Relaxed structures from a DFT study of Mo on Ni's site at the 1/2⟨110⟩ edge dislocation in Ni (Fm-3m)

They can include metastable forms and reference structures, such as a clean host or a free molecule. Learned potentials proposed many of the starting structures, and made any amorphous part.

The defect in the dipole's cell (MoNi743, net moment 474.4 μB), relaxed in RPBE with the first 506 atoms held:
744
Lattice="39.1815 0 0 0.065 24.6281 2.177 0 0 8.7077" pbc="T T T"
Ni 5.108 1.244 0.644
Ni 7.734 1.296 0.631
Ni 10.379 1.299 0.629
Ni 13.014 1.258 0.639
Ni 28.683 6.847 0.636
Ni 23.668 6.92 0.636
Ni 26.174 6.865 0.636
Ni 31.193 6.863 0.636
Ni 33.701 6.915 0.635
Ni 21.172 7.009 0.636
Ni 36.202 7.001 0.634
Ni 18.698 7.128 0.649
Ni 38.684 7.111 0.64
Ni 36.464 0.9 0.699
Ni 18.248 1.038 0.679
Ni 39.068 1.021 0.682
Ni 2.495 1.144 0.663
Ni 15.633 1.165 0.658
Ni 1.95 7.242 0.672
Ni 16.267 7.271 0.694
Ni 4.35 7.377 0.751
Ni 13.881 7.39 0.792
Ni 6.726 7.414 0.866
Ni 9.112 7.386 0.933
Ni 11.504 7.396 0.901
Ni 17.029 3.124 1.344
Ni 3.725 3.226 1.322
Ni 14.4 3.247 1.309
Ni 6.372 3.305 1.284
Ni 9.052 3.316 1.261
Ni 11.738 3.307 1.273
Ni 35.106 2.874 1.392
Ni 19.637 2.994 1.37
Ni 37.691 2.981 1.375
Ni 1.107 3.103 1.352
Ni 24.971 8.947 1.364
Ni 27.45 8.913 1.356
Ni 29.931 8.911 1.356
Ni 32.411 8.943 1.363
Ni 22.498 9.021 1.375
Ni 34.887 9.013 1.372
Ni 20.04 9.131 1.393
Ni 37.35 9.117 1.386
Ni 0.614 9.246 1.412
Ni 17.6 9.268 1.424
Ni 3.046 9.382 1.454
Ni 15.171 9.404 1.471
Ni 5.475 9.473 1.51
Ni 12.743 9.474 1.529
Ni 37.196 15.342 1.452
Ni 0.458 15.472 1.48
Ni 17.768 15.489 1.479
Ni 2.919 15.581 1.495
Ni 15.308 15.595 1.495
Ni 5.393 15.655 1.505
Ni 7.874 15.692 1.512
Ni 10.355 15.694 1.513
Ni 12.835 15.663 1.506
Ni 7.901 9.487 1.557
Ni 10.321 9.48 1.565
Ni 7.706 5.32 1.839
Ni 10.4 5.315 1.826
Ni 4.979 5.29 1.928
Ni 13.115 5.297 1.888
Ni 18.449 5.08 2.047
Ni 2.304 5.186 2.016
Ni 15.824 5.208 1.991
Ni 26.131 4.813 2.101
Ni 28.675 4.793 2.104
Ni 31.219 4.811 2.102
Ni 23.583 4.872 2.093
Ni 33.765 4.868 2.095
Ni 21.026 4.964 2.076
Ni 36.318 4.956 2.081
Ni 38.884 5.065 2.058
Ni 33.618 11.035 2.101
Ni 21.322 11.14 2.126
Ni 36.073 11.129 2.122
Ni 38.519 11.255 2.146
Ni 6.521 23.87 2.143
Ni 9.123 23.899 2.14
Ni 11.729 23.88 2.143
Ni 18.88 11.273 2.152
Ni 1.777 11.389 2.175
Ni 16.441 11.41 2.183
Ni 4.22 11.498 2.208
Ni 13.998 11.509 2.219
Ni 6.668 11.551 2.242
Ni 38.304 17.478 2.225
Ni 1.602 17.592 2.234
Ni 16.632 17.608 2.233
Ni 4.101 17.68 2.233
Ni 6.608 17.737 2.232
Ni 11.627 17.743 2.233
Ni 14.134 17.693 2.233
Ni 9.118 17.758 2.233
Ni 37.903 23.568 2.189
Ni 1.325 23.69 2.171
Ni 16.931 23.709 2.169
Ni 3.924 23.797 2.155
Ni 14.329 23.814 2.152
Ni 9.111 11.559 2.261
Ni 11.552 11.55 2.251
Ni 1.19 1.083 2.85
Ni 16.941 1.103 2.846
Ni 3.801 1.199 2.83
Ni 14.324 1.217 2.825
Ni 6.419 1.277 2.813
Ni 9.055 1.302 2.806
Ni 11.7 1.285 2.81
Ni 29.938 6.85 2.813
Ni 24.92 6.888 2.813
Ni 27.428 6.852 2.813
Ni 32.447 6.885 2.813
Ni 22.418 6.961 2.812
Ni 34.953 6.954 2.812
Ni 19.931 7.065 2.817
Ni 37.446 7.053 2.812
Ni 0.732 7.174 2.829
Ni 17.476 7.196 2.843
Ni 37.765 0.959 2.868
Ni 3.156 7.313 2.882
Ni 15.07 7.342 2.914
Ni 37.253 13.266 2.881
Ni 0.512 13.399 2.909
Ni 17.709 13.417 2.911
Ni 2.961 13.516 2.931
Ni 15.26 13.531 2.935
Ni 5.305 19.762 2.947
Ni 7.85 19.805 2.942
Ni 10.393 19.809 2.942
Ni 12.938 19.773 2.947
Ni 5.539 7.412 2.986
Ni 12.693 7.405 3.028
Ni 5.42 13.593 2.951
Ni 7.882 13.627 2.967
Ni 10.342 13.628 2.97
Ni 12.802 13.6 2.956
Ni 0.195 19.583 2.977
Ni 2.755 19.685 2.958
Ni 15.489 19.701 2.958
Ni 7.917 7.398 3.088
Ni 10.31 7.385 3.107
Ni 7.709 3.316 3.446
Ni 10.396 3.313 3.439
Ni 38.988 3.041 3.541
Ni 18.335 3.058 3.535
Ni 2.413 3.166 3.515
Ni 15.718 3.189 3.505
Ni 5.044 3.275 3.48
Ni 13.074 3.287 3.467
Ni 26.21 8.926 3.536
Ni 28.69 8.908 3.532
Ni 31.171 8.923 3.536
Ni 23.733 8.979 3.546
Ni 33.65 8.973 3.544
Ni 33.817 2.83 3.576
Ni 20.934 2.935 3.558
Ni 36.397 2.925 3.561
Ni 21.267 9.072 3.56
Ni 36.121 9.061 3.555
Ni 18.818 9.197 3.583
Ni 38.576 9.179 3.574
Ni 1.832 9.315 3.608
Ni 16.385 9.34 3.623
Ni 38.416 15.409 3.645
Ni 3.975 21.765 3.647
Ni 6.55 21.832 3.638
Ni 11.697 21.841 3.638
Ni 14.274 21.78 3.647
Ni 9.123 21.859 3.636
Ni 4.26 9.437 3.658
Ni 13.957 9.45 3.677
Ni 6.689 9.487 3.714
Ni 9.111 9.482 3.743
Ni 11.531 9.481 3.729
Ni 1.686 15.53 3.666
Ni 16.54 15.546 3.665
Ni 4.155 15.623 3.677
Ni 14.072 15.634 3.678
Ni 6.633 15.678 3.686
Ni 9.115 15.697 3.69
Ni 11.595 15.683 3.687
Ni 37.983 21.548 3.684
Ni 1.394 21.666 3.663
Ni 16.857 21.684 3.663
Ni 9.055 5.318 4.001
Ni 11.751 5.312 4.023
Ni 6.346 5.315 4.052
Ni 14.48 5.262 4.12
Ni 19.742 5.019 4.241
Ni 37.598 5.008 4.248
Ni 0.997 5.125 4.218
Ni 17.145 5.144 4.201
Ni 3.63 5.245 4.156
Ni 24.858 4.838 4.275
Ni 27.404 4.798 4.28
Ni 29.947 4.797 4.28
Ni 32.491 4.835 4.277
Ni 22.306 4.915 4.263
Ni 35.04 4.909 4.266
Ni 34.847 11.077 4.288
Ni 20.1 11.204 4.315
Ni 37.297 11.19 4.31
Ni 0.557 11.322 4.337
Ni 17.661 11.343 4.344
Ni 2.625 23.747 4.339
Ni 5.222 23.839 4.325
Ni 15.63 23.765 4.337
Ni 7.821 23.89 4.318
Ni 10.426 23.895 4.318
Ni 13.029 23.852 4.323
Ni 2.998 11.449 4.368
Ni 5.444 11.532 4.402
Ni 12.774 11.536 4.413
Ni 15.22 11.467 4.377
Ni 7.89 11.559 4.431
Ni 10.331 11.557 4.436
Ni 0.359 17.538 4.409
Ni 2.849 17.64 4.411
Ni 5.354 17.713 4.409
Ni 12.881 17.723 4.41
Ni 15.385 17.654 4.41
Ni 7.863 17.752 4.409
Ni 10.373 17.755 4.41
Ni 36.598 23.506 4.375
Ni 18.234 23.647 4.355
Ni 39.206 23.63 4.357
Ni 18.248 1.038 5.032
Ni 39.068 1.021 5.036
Ni 2.495 1.144 5.017
Ni 5.109 1.244 4.998
Ni 15.633 1.165 5.012
Ni 7.734 1.296 4.985
Ni 10.379 1.299 4.983
Ni 13.014 1.258 4.993
Ni 28.683 6.847 4.99
Ni 23.668 6.92 4.989
Ni 26.174 6.865 4.99
Ni 31.193 6.863 4.99
Ni 33.701 6.915 4.989
Ni 21.172 7.009 4.99
Ni 36.202 7.001 4.988
Ni 18.698 7.128 5.003
Ni 38.684 7.111 4.994
Ni 1.95 7.242 5.026
Ni 16.267 7.271 5.048
Ni 36.033 13.2 5.043
Ni 36.464 0.9 5.053
Ni 4.35 7.376 5.105
Ni 13.881 7.39 5.146
Ni 18.93 13.349 5.075
Ni 38.473 13.333 5.073
Ni 1.735 13.461 5.097
Ni 16.486 13.479 5.1
Ni 4.189 13.56 5.118
Ni 6.651 13.615 5.137
Ni 9.112 13.63 5.148
Ni 11.572 13.618 5.142
Ni 14.032 13.571 5.123
Ni 1.477 19.636 5.143
Ni 4.031 19.727 5.128
Ni 14.212 19.741 5.128
Ni 16.768 19.653 5.144
Ni 6.578 19.788 5.12
Ni 9.122 19.812 5.119
Ni 11.665 19.796 5.121
Ni 6.726 7.414 5.22
Ni 38.089 19.525 5.168
Ni 9.112 7.386 5.287
Ni 11.504 7.395 5.255
Ni 6.372 3.305 5.638
Ni 9.051 3.316 5.615
Ni 11.738 3.307 5.626
Ni 35.106 2.874 5.746
Ni 19.637 2.994 5.724
Ni 37.691 2.981 5.728
Ni 1.107 3.103 5.706
Ni 17.029 3.124 5.698
Ni 3.725 3.226 5.675
Ni 14.4 3.247 5.663
Ni 24.971 8.947 5.717
Ni 27.45 8.913 5.71
Ni 29.931 8.911 5.71
Ni 32.411 8.943 5.716
Ni 22.498 9.021 5.729
Ni 34.887 9.013 5.726
Ni 20.04 9.131 5.746
Ni 37.35 9.117 5.739
Ni 0.614 9.246 5.765
Ni 17.6 9.268 5.778
Ni 3.046 9.382 5.808
Ni 15.171 9.404 5.825
Ni 37.196 15.342 5.806
Ni 0.458 15.472 5.834
Ni 17.768 15.489 5.833
Ni 2.919 15.581 5.849
Ni 15.308 15.595 5.849
Ni 0.1 21.609 5.85
Ni 2.686 21.719 5.832
Ni 15.564 21.736 5.831
Ni 5.263 21.803 5.819
Ni 12.985 21.815 5.818
Ni 7.837 21.851 5.813
Ni 10.41 21.855 5.814
Ni 5.475 9.473 5.864
Ni 7.901 9.487 5.911
Ni 10.321 9.48 5.919
Ni 12.743 9.474 5.883
Ni 5.393 15.655 5.858
Ni 7.874 15.692 5.866
Ni 10.355 15.694 5.867
Ni 12.835 15.663 5.86
Ni 7.706 5.32 6.193
Ni 10.4 5.315 6.18
Ni 13.115 5.297 6.241
Ni 15.824 5.208 6.345
Ni 4.98 5.29 6.282
Ni 23.583 4.872 6.447
Ni 33.765 4.868 6.449
Ni 21.026 4.964 6.43
Ni 36.318 4.956 6.435
Ni 18.449 5.08 6.401
Ni 38.884 5.065 6.412
Ni 2.304 5.186 6.37
Ni 26.131 4.813 6.455
Ni 28.675 4.793 6.458
Ni 31.219 4.811 6.456
Ni 33.618 11.035 6.455
Ni 21.322 11.14 6.479
Ni 36.073 11.129 6.476
Ni 18.88 11.273 6.506
Ni 38.519 11.255 6.5
Ni 1.777 11.389 6.529
Ni 16.441 11.41 6.537
Ni 37.903 23.568 6.542
Ni 1.325 23.69 6.525
Ni 16.931 23.709 6.523
Ni 3.924 23.797 6.508
Ni 14.329 23.814 6.506
Ni 6.521 23.87 6.497
Ni 9.123 23.899 6.494
Ni 11.729 23.88 6.496
Ni 4.22 11.498 6.562
Ni 13.998 11.509 6.572
Ni 6.668 11.551 6.596
Ni 9.111 11.559 6.614
Ni 11.552 11.55 6.605
Ni 38.304 17.478 6.579
Ni 1.602 17.592 6.588
Ni 16.632 17.608 6.587
Ni 4.101 17.68 6.587
Ni 6.608 17.737 6.586
Ni 11.627 17.743 6.587
Ni 14.134 17.693 6.587
Ni 9.118 17.758 6.587
Ni 37.765 0.959 7.222
Ni 1.19 1.083 7.204
Ni 16.941 1.103 7.2
Ni 3.801 1.199 7.184
Ni 14.324 1.217 7.179
Ni 6.419 1.277 7.167
Ni 9.056 1.302 7.16
Ni 11.699 1.285 7.164
Ni 29.938 6.85 7.167
Ni 24.92 6.888 7.167
Ni 27.428 6.852 7.167
Ni 32.447 6.885 7.167
Ni 22.418 6.961 7.166
Ni 34.953 6.954 7.166
Ni 19.931 7.065 7.171
Ni 37.446 7.053 7.167
Ni 0.732 7.174 7.183
Ni 17.476 7.196 7.197
Ni 3.156 7.313 7.236
Ni 37.253 13.266 7.235
Ni 15.07 7.342 7.268
Ni 5.539 7.412 7.34
Ni 0.512 13.399 7.263
Ni 17.709 13.417 7.265
Ni 2.961 13.516 7.285
Ni 15.26 13.531 7.289
Ni 5.42 13.593 7.305
Ni 7.882 13.627 7.321
Ni 10.342 13.628 7.324
Ni 12.802 13.6 7.31
Ni 0.195 19.583 7.331
Ni 2.755 19.685 7.312
Ni 15.489 19.701 7.312
Ni 5.305 19.762 7.3
Ni 7.85 19.805 7.296
Ni 10.393 19.809 7.296
Ni 12.938 19.773 7.301
Ni 7.917 7.398 7.442
Ni 12.694 7.405 7.382
Ni 10.31 7.385 7.461
Ni 5.044 3.275 7.834
Ni 7.709 3.316 7.8
Ni 10.396 3.314 7.793
Ni 13.074 3.287 7.821
Ni 33.817 2.83 7.93
Ni 20.934 2.935 7.912
Ni 36.397 2.925 7.915
Ni 38.988 3.041 7.895
Ni 18.335 3.058 7.889
Ni 2.413 3.167 7.869
Ni 15.718 3.19 7.859
Ni 26.21 8.926 7.89
Ni 28.69 8.908 7.886
Ni 31.171 8.923 7.89
Ni 23.733 8.979 7.9
Ni 33.65 8.973 7.898
Ni 21.267 9.072 7.914
Ni 36.121 9.061 7.909
Ni 18.818 9.197 7.937
Ni 38.576 9.179 7.928
Ni 1.832 9.315 7.962
Ni 16.385 9.34 7.977
Ni 4.26 9.437 8.012
Ni 13.957 9.45 8.031
Ni 38.416 15.409 7.999
Ni 1.686 15.53 8.02
Ni 16.54 15.546 8.019
Ni 4.155 15.623 8.031
Ni 14.072 15.634 8.032
Ni 6.633 15.678 8.04
Ni 9.115 15.697 8.045
Ni 11.595 15.683 8.042
Ni 37.984 21.548 8.038
Ni 1.394 21.666 8.017
Ni 16.857 21.684 8.016
Ni 3.975 21.765 8.001
Ni 6.55 21.832 7.992
Ni 11.697 21.841 7.992
Ni 14.274 21.78 8.001
Ni 9.123 21.859 7.99
Ni 6.689 9.487 8.068
Ni 9.111 9.482 8.098
Ni 11.531 9.481 8.083
Ni 6.346 5.315 8.406
Ni 9.054 5.318 8.355
Ni 11.751 5.312 8.377
Ni 3.63 5.245 8.51
Ni 14.48 5.262 8.474
Ni 24.858 4.838 8.629
Ni 27.404 4.798 8.634
Ni 29.947 4.797 8.635
Ni 32.491 4.835 8.631
Ni 22.306 4.915 8.617
Ni 35.04 4.909 8.62
Ni 19.742 5.019 8.595
Ni 37.598 5.008 8.602
Ni 0.997 5.125 8.572
Ni 17.145 5.144 8.556
Ni 34.847 11.077 8.642
Ni 20.1 11.204 8.669
Ni 37.297 11.19 8.664
Ni 0.557 11.322 8.691
Ni 17.661 11.343 8.698
Ni 2.998 11.449 8.722
Ni 15.22 11.467 8.731
Ni 36.598 23.506 8.729
Ni 18.234 23.647 8.709
Ni 39.206 23.63 8.711
Ni 2.625 23.747 8.694
Ni 5.222 23.839 8.679
Ni 15.63 23.765 8.691
Ni 7.821 23.89 8.672
Ni 10.426 23.895 8.672
Ni 13.029 23.852 8.677
Ni 5.444 11.532 8.757
Ni 12.774 11.536 8.767
Ni 7.89 11.559 8.785
Ni 10.331 11.557 8.79
Ni 0.359 17.538 8.763
Ni 2.85 17.64 8.765
Ni 5.354 17.713 8.763
Ni 12.881 17.723 8.764
Ni 15.385 17.654 8.764
Ni 7.863 17.752 8.763
Ni 10.373 17.755 8.764
Ni 36.033 13.2 9.397
Ni 18.93 13.349 9.429
Ni 38.473 13.333 9.427
Ni 1.735 13.461 9.452
Ni 16.486 13.479 9.454
Ni 4.189 13.56 9.472
Ni 6.651 13.615 9.491
Ni 9.112 13.63 9.502
Ni 11.572 13.618 9.496
Ni 14.032 13.571 9.477
Ni 38.089 19.525 9.522
Ni 1.477 19.636 9.497
Ni 4.031 19.727 9.482
Ni 14.212 19.741 9.482
Ni 16.768 19.653 9.498
Ni 6.578 19.788 9.475
Ni 9.121 19.812 9.473
Ni 11.665 19.796 9.475
Ni 0.1 21.609 10.204
Ni 2.686 21.719 10.186
Ni 15.564 21.736 10.185
Ni 5.263 21.803 10.173
Ni 12.985 21.815 10.173
Ni 7.837 21.851 10.168
Ni 10.41 21.855 10.168
Ni 26.059 0.733 0.721
Ni 28.667 0.707 0.723
Ni 31.275 0.736 0.727
Ni 23.454 0.81 0.716
Ni 33.868 0.798 0.715
Ni 20.856 0.912 0.697
Ni 25.066 15.123 1.347
Ni 24.807 2.798 1.402
Ni 27.382 2.752 1.407
Ni 29.955 2.752 1.408
Ni 32.53 2.795 1.404
Ni 22.227 2.882 1.39
Ni 32.336 15.124 1.353
Ni 22.638 15.214 1.406
Ni 34.765 15.209 1.409
Ni 20.21 15.355 1.451
Ni 28.709 17.213 1.942
Ni 26.302 17.186 1.993
Ni 31.092 17.186 1.992
Ni 23.774 11.04 2.104
Ni 26.234 10.988 2.084
Ni 28.695 10.972 2.075
Ni 31.156 10.985 2.084
Ni 23.932 17.218 2.098
Ni 33.466 17.216 2.107
Ni 35.861 17.345 2.19
Ni 21.545 17.354 2.186
Ni 19.108 17.493 2.224
Ni 27.405 23.316 2.235
Ni 30.071 23.326 2.241
Ni 24.754 23.376 2.23
Ni 32.681 23.352 2.225
Ni 35.294 23.448 2.207
Ni 22.152 23.456 2.206
Ni 19.538 23.584 2.188
Ni 27.478 13.042 2.791
Ni 29.92 13.043 2.79
Ni 25.033 13.07 2.816
Ni 32.366 13.066 2.816
Ni 27.362 0.714 2.896
Ni 29.967 0.711 2.901
Ni 24.76 0.761 2.895
Ni 32.57 0.759 2.9
Ni 35.165 0.846 2.885
Ni 22.157 0.855 2.885
Ni 19.553 0.974 2.865
Ni 34.812 13.143 2.85
Ni 22.588 13.15 2.851
Ni 20.149 13.28 2.883
Ni 20.635 19.478 3.013
Ni 36.794 19.465 3.009
Ni 18.049 19.6 2.978
Ni 34.157 19.348 3.074
Ni 23.276 19.356 3.076
Ni 25.997 19.294 3.198
Ni 28.747 19.291 3.234
Ni 31.446 19.287 3.168
Ni 26.281 15.109 3.509
Ni 28.7 15.114 3.484
Ni 31.122 15.114 3.503
Ni 28.669 2.746 3.585
Ni 23.518 2.835 3.574
Ni 26.095 2.769 3.582
Ni 31.242 2.767 3.583
Ni 23.854 15.162 3.555
Ni 33.55 15.157 3.559
Ni 21.426 15.284 3.608
Ni 35.979 15.274 3.609
Ni 18.992 15.424 3.644
Ni 32.746 21.323 3.744
Ni 22.062 21.434 3.712
Ni 35.376 21.424 3.711
Ni 19.451 21.564 3.685
Ni 24.692 21.331 3.751
Ni 27.381 21.29 3.777
Ni 30.089 21.293 3.779
Ni 27.505 17.21 4.117
Ni 29.901 17.208 4.129
Ni 25.122 17.195 4.216
Ni 32.278 17.188 4.226
Ni 25.003 11.008 4.27
Ni 27.465 10.976 4.255
Ni 29.926 10.975 4.254
Ni 32.388 11.004 4.269
Ni 22.547 11.085 4.291
Ni 22.747 17.282 4.326
Ni 34.658 17.275 4.332
Ni 20.334 17.427 4.387
Ni 37.077 17.414 4.389
Ni 17.874 17.554 4.407
Ni 26.083 23.323 4.402
Ni 28.731 23.3 4.406
Ni 31.374 23.326 4.412
Ni 23.457 23.403 4.396
Ni 33.989 23.396 4.394
Ni 20.844 23.519 4.374
Ni 26.256 13.049 4.98
Ni 28.699 13.04 4.964
Ni 31.143 13.049 4.977
Ni 23.809 13.103 5.01
Ni 33.589 13.097 5.01
Ni 21.368 13.211 5.044
Ni 26.061 0.73 5.075
Ni 28.665 0.705 5.078
Ni 31.268 0.728 5.077
Ni 23.461 0.801 5.067
Ni 33.867 0.798 5.069
Ni 20.857 0.912 5.052
Ni 21.95 19.415 5.219
Ni 35.484 19.404 5.212
Ni 19.338 19.541 5.17
Ni 24.609 19.312 5.315
Ni 32.801 19.308 5.304
Ni 27.377 19.284 5.387
Ni 30.116 19.284 5.386
Ni 22.227 2.881 5.743
Ni 25.067 15.129 5.705
Ni 27.492 15.116 5.667
Ni 29.912 15.113 5.664
Ni 32.336 15.125 5.706
Ni 24.807 2.797 5.755
Ni 27.382 2.752 5.76
Ni 29.955 2.751 5.761
Ni 32.529 2.794 5.757
Ni 22.639 15.216 5.76
Ni 34.765 15.209 5.762
Ni 20.211 15.355 5.805
Ni 18.152 21.626 5.85
Ni 26.037 21.294 5.934
Ni 28.73 21.282 5.949
Ni 31.418 21.3 5.943
Ni 23.376 21.375 5.909
Ni 34.064 21.367 5.904
Ni 20.754 21.499 5.875
Ni 36.682 21.486 5.873
Ni 26.312 17.195 6.322
Ni 28.707 17.213 6.274
Ni 31.09 17.19 6.349
Ni 26.234 10.987 6.438
Ni 28.695 10.971 6.429
Ni 31.157 10.985 6.437
Ni 23.774 11.041 6.457
Ni 23.94 17.223 6.454
Ni 33.466 17.217 6.46
Ni 35.861 17.346 6.544
Ni 21.547 17.354 6.54
Ni 19.538 23.583 6.542
Ni 19.109 17.493 6.577
Ni 27.405 23.317 6.572
Ni 30.048 23.304 6.587
Ni 24.774 23.353 6.577
Ni 32.682 23.354 6.581
Ni 35.294 23.448 6.561
Ni 22.151 23.457 6.562
Ni 27.478 13.042 7.144
Ni 29.922 13.038 7.143
Ni 24.759 0.763 7.249
Ni 35.165 0.846 7.238
Ni 22.159 0.853 7.236
Ni 19.553 0.974 7.219
Ni 22.587 13.15 7.204
Ni 25.031 13.067 7.17
Ni 32.367 13.066 7.17
Ni 34.812 13.143 7.204
Ni 20.149 13.28 7.237
Ni 27.363 0.715 7.254
Ni 29.968 0.713 7.255
Ni 32.568 0.758 7.251
Ni 18.049 19.599 7.331
Ni 34.158 19.349 7.427
Ni 23.282 19.355 7.446
Ni 20.635 19.478 7.366
Ni 36.795 19.465 7.362
Ni 26.019 19.287 7.529
Ni 31.445 19.286 7.537
Ni 28.729 19.282 7.556
Ni 28.706 15.104 7.835
Ni 28.669 2.747 7.938
Ni 23.518 2.836 7.927
Ni 26.095 2.77 7.936
Ni 31.243 2.769 7.937
Ni 26.277 15.11 7.857
Ni 31.124 15.113 7.857
Ni 23.851 15.161 7.909
Ni 33.551 15.157 7.912
Ni 21.425 15.283 7.962
Ni 35.979 15.274 7.963
Ni 18.991 15.425 7.998
Ni 19.45 21.564 8.038
Ni 24.705 21.323 8.097
Ni 27.383 21.294 8.131
Ni 30.075 21.285 8.125
Ni 32.746 21.322 8.1
Ni 22.063 21.433 8.068
Ni 35.377 21.424 8.064
Ni 27.506 17.203 8.446
Ni 29.895 17.2 8.482
Ni 25.003 11.008 8.624
Ni 27.465 10.976 8.609
Ni 29.926 10.973 8.608
Ni 32.388 11.005 8.623
Ni 22.546 11.085 8.645
Ni 25.127 17.19 8.569
Ni 32.276 17.188 8.58
Ni 22.748 17.282 8.681
Ni 34.657 17.277 8.686
Ni 20.334 17.427 8.74
Ni 37.077 17.414 8.743
Ni 23.463 23.399 8.746
Ni 33.988 23.395 8.748
Ni 20.844 23.518 8.729
Ni 17.874 17.553 8.761
Ni 26.086 23.328 8.76
Ni 28.73 23.306 8.765
Ni 31.367 23.321 8.761
Ni 28.699 13.039 9.318
Ni 31.143 13.047 9.331
Ni 26.256 13.05 9.331
Ni 23.808 13.1 9.364
Ni 33.59 13.097 9.364
Ni 21.367 13.211 9.398
Ni 19.333 19.541 9.523
Ni 21.934 19.413 9.57
Ni 35.49 19.405 9.565
Ni 24.657 19.311 9.673
Ni 30.074 19.28 9.737
Ni 32.823 19.305 9.653
Mo 27.38 19.279 9.755
Ni 27.491 15.11 10.018
Ni 29.911 15.11 10.015
Ni 20.753 21.498 10.229
Ni 36.683 21.487 10.228
Ni 18.151 21.627 10.204
Ni 26.029 21.312 10.298
Ni 28.738 21.297 10.314
Ni 31.416 21.295 10.29
Ni 23.379 21.372 10.258
Ni 34.066 21.367 10.258
